Relaxed point defects in CaNaPd2Si (C2)

Each is one defect in a periodic cell, named by the atoms that it adds and removes. Nearby atoms may have rearranged, and its site needn't be the most stable one. Unless it was free, the lattice is the bulk crystal's, which may come from another functional.

One Ca vacancy (Ca11Na12Pd24Si12), relaxed in r2SCAN:
59
Lattice="-9.7167 0 0.0932 -4.8583 8.529 0.0466 0.1431 0 -14.9442" pbc="T T T"
Si -4.713 4.578 -14.889
Si -9.608 1.763 -14.845
Na -3.09 1.472 -14.339
Na -7.955 4.249 -14.163
Na -12.868 7.139 -14.122
Pd -3.189 4.218 -13.098
Pd -8.073 6.998 -13.113
Pd -8.106 1.34 -13.045
Pd -10.492 2.767 -12.863
Pd -5.655 5.543 -12.91
Pd -10.522 8.431 -12.924
Ca -5.374 2.618 -11.91
Ca -0.955 0.046 -11.827
Ca -10.357 5.82 -11.708
Si -7.225 0.184 -11.163
Si -2.263 3.186 -11.154
Si -7.215 5.897 -11.153
Ca -4.014 5.627 -10.377
Ca -8.753 2.82 -10.345
Pd -3.841 2.764 -9.393
Pd -6.271 1.345 -9.293
Pd -8.657 5.512 -9.302
Pd -13.589 8.417 -9.311
Pd -6.278 6.955 -9.202
Pd -11.136 4.203 -9.103
Na -1.649 1.332 -8.218
Na -11.125 7.188 -8.108
Na -6.371 4.253 -8.047
Si -4.814 1.767 -7.448
Si -4.783 7.433 -7.432
Si -9.621 4.593 -7.333
Na -8.036 1.473 -6.819
Na -3.179 4.307 -6.814
Na -8.045 7.169 -6.803
Pd -3.285 1.375 -5.66
Pd -12.975 7.065 -5.562
Pd -5.703 2.75 -5.453
Pd -8.107 4.237 -5.549
Pd -5.705 8.437 -5.481
Pd -10.559 5.608 -5.403
Ca -10.463 2.79 -4.477
Ca -5.608 5.651 -4.484
Ca -10.465 8.484 -4.451
Si -2.396 0.226 -3.742
Si -7.248 3.039 -3.652
Si -12.131 5.907 -3.628
Ca -4.026 2.803 -2.898
Ca -8.903 5.628 -2.835
Ca -13.753 8.489 -2.821
Pd -8.804 2.746 -1.867
Pd -3.941 5.593 -1.909
Pd -8.793 8.43 -1.9
Pd -1.509 1.368 -1.821
Pd -6.37 4.212 -1.745
Pd -11.238 7.065 -1.719
Na -6.489 1.457 -0.568
Na -6.456 7.141 -0.56
Na -11.307 4.338 -0.49
Si -9.725 7.464 0.066
